Relaxed structures: ZnSe0.625Te0.375/AlAs0.125P0.25Sb0.625 on InP(110)

Each layer is strained to the substrate's lattice, and an alloy is one quasirandom cell.

Bulk AlAs0.125P0.25Sb0.625, strained in its (110) plane (16 Al, 2 As, 4 P and 10 Sb atoms), relaxed in r2SCAN+rVV10:
32
Lattice="8.3226 0 0 0 11.77 0 0 0 8.4157" pbc="T T T"
Sb 2.075 4.347 1.099
P 6.251 4.323 1.12
Al 4.339 5.758 1.081
Al 8.149 5.768 1.074
As 2.072 10.394 1.1
P 6.25 10.369 1.093
Al 4.221 11.667 1.154
Al 8.26 11.705 1.189
Al 6.285 2.816 3.016
Al 2.081 8.893 3.026
As 4.214 1.402 3.108
P 8.259 1.392 3.104
Al 2.027 2.654 3.136
Sb 4.227 7.419 3.108
Sb 8.259 7.42 3.108
Al 6.243 9.088 3.148
Al 4.331 0.001 5.141
Al 8.156 0.037 5.097
Sb 2.073 4.335 5.195
Sb 6.248 4.331 5.224
Al 4.17 5.923 5.245
Sb 2.074 10.361 5.228
P 6.254 10.366 5.212
Al 8.313 5.935 5.252
Sb 4.226 1.386 7.393
Sb 8.26 1.382 7.388
Al 2.079 2.867 7.359
Sb 4.222 7.424 7.422
Sb 8.263 7.425 7.422
Al 6.25 9.136 7.369
Al 6.246 3.041 7.534
Al 2.075 8.955 7.508

A superlattice of the two layers (32 Al, 4 As, 8 P, 20 Sb, 20 Se, 12 Te and 32 Zn atoms), relaxed in r2SCAN:
128
Lattice="8.3226 0 0 0 11.77 0 0 0 33.1365" pbc="T T T"
Zn 4.185 5.773 0.903
Te 6.247 10.265 1.009
Zn 0.083 0.005 1.054
Zn 4.072 -0.001 1.112
Se 2.071 4.378 1.059
Se 6.261 4.366 1.059
Zn 8.314 5.846 1.06
Se 2.067 10.273 1.074
Zn 6.242 2.773 2.975
Zn 6.336 8.608 3.045
Zn 1.989 8.736 3.012
Se 0.027 1.464 3.059
Se 4.119 1.473 3.105
Zn 2.062 2.887 3.077
Se 0.04 7.216 3.131
Te 4.122 7.215 3.067
Zn 8.311 0.131 5.14
Se 2.022 4.273 5.136
Te 6.265 4.284 5.126
Zn 4.035 5.66 5.143
Te 2.045 10.295 5.127
Te 6.259 10.283 5.083
Zn 4.149 0.092 5.158
Zn 0.086 5.833 5.184
Se 0.021 1.448 7.224
Se 4.132 1.457 7.227
Zn 2.059 2.86 7.175
Se 0.032 7.241 7.227
Te 4.133 7.237 7.204
Zn 6.336 8.678 7.16
Zn 6.254 2.786 7.273
Zn 1.991 8.772 7.271
Zn 0.087 0.003 9.232
Se 2.053 4.289 9.193
Se 6.287 4.285 9.222
Zn 4.174 5.581 9.219
Zn 0.016 5.747 9.222
Se 2.054 10.289 9.213
Te 6.262 10.265 9.24
Zn 4.069 11.753 9.228
Zn 1.993 8.765 11.145
Se 0.033 1.455 11.238
Se 4.132 1.463 11.225
Zn 6.259 2.784 11.173
Zn 2.066 2.886 11.222
Se 0.044 7.221 11.225
Te 4.125 7.22 11.239
Zn 6.339 8.631 11.292
Zn 4.176 0.038 13.253
Zn 8.31 0.084 13.293
Se 2.037 4.274 13.266
Te 6.271 4.284 13.318
Zn 4.054 5.68 13.33
Zn 0.084 5.839 13.286
Te 2.055 10.262 13.296
Te 6.271 10.247 13.351
Se 4.194 1.416 15.335
Zn 2.075 2.819 15.292
Se 8.292 7.308 15.335
Se 8.293 1.422 15.391
Te 4.181 7.323 15.38
Zn 6.25 2.894 15.548
Zn 1.982 8.844 15.548
Zn 6.331 8.924 15.64
Sb 2.065 4.341 17.345
Al 8.177 5.803 17.287
As 2.062 10.474 17.348
Al 8.277 0.027 17.441
P 6.283 4.343 17.394
Al 4.332 5.699 17.447
P 6.261 10.469 17.438
Al 4.209 11.753 17.358
As 4.218 1.477 19.333
Al 6.3 2.899 19.306
Sb 8.259 7.508 19.299
Al 2.084 8.997 19.287
P 8.262 1.463 19.369
Al 2.022 2.722 19.416
Sb 4.23 7.506 19.361
Al 6.246 9.193 19.465
Al 4.327 0.078 21.382
Al 8.165 0.103 21.358
Sb 2.074 4.415 21.464
Sb 6.248 4.421 21.5
Al 4.166 6.01 21.5
Al 8.316 6.02 21.462
Sb 2.079 10.428 21.506
P 6.254 10.45 21.512
Sb 4.224 1.473 23.636
Sb 8.267 1.469 23.637
Al 2.08 2.96 23.638
Al 6.252 9.205 23.634
Sb 4.221 7.497 23.677
Sb 8.267 7.492 23.655
Al 6.25 3.12 23.799
Al 2.076 9.025 23.779
Al 4.343 5.831 25.746
Al 8.15 5.85 25.742
P 6.252 10.455 25.742
Al 8.264 0.015 25.847
Sb 2.077 4.426 25.805
P 6.256 4.402 25.794
As 2.072 10.47 25.776
Al 4.22 11.749 25.815
Al 6.288 2.896 27.686
Al 2.081 8.963 27.696
As 4.219 1.475 27.779
P 8.259 1.467 27.762
Al 2.028 2.714 27.83
Sb 4.235 7.503 27.759
Sb 8.253 7.496 27.789
Al 6.245 9.183 27.781
Al 4.312 0.114 29.842
Al 8.179 0.144 29.769
P 6.254 10.478 29.821
Sb 2.073 4.386 29.901
Sb 6.248 4.4 29.894
Al 0.007 5.988 29.93
Al 4.154 5.973 29.868
Sb 2.076 10.45 29.888
Al 6.253 9.03 31.77
Sb 4.181 7.429 32.042
Sb 4.169 1.47 32.131
Sb 8.317 1.466 32.073
Al 2.075 3.026 32.143
Sb 8.305 7.424 32.127
Al 2.076 8.985 32.108
Al 6.25 3.031 32.157
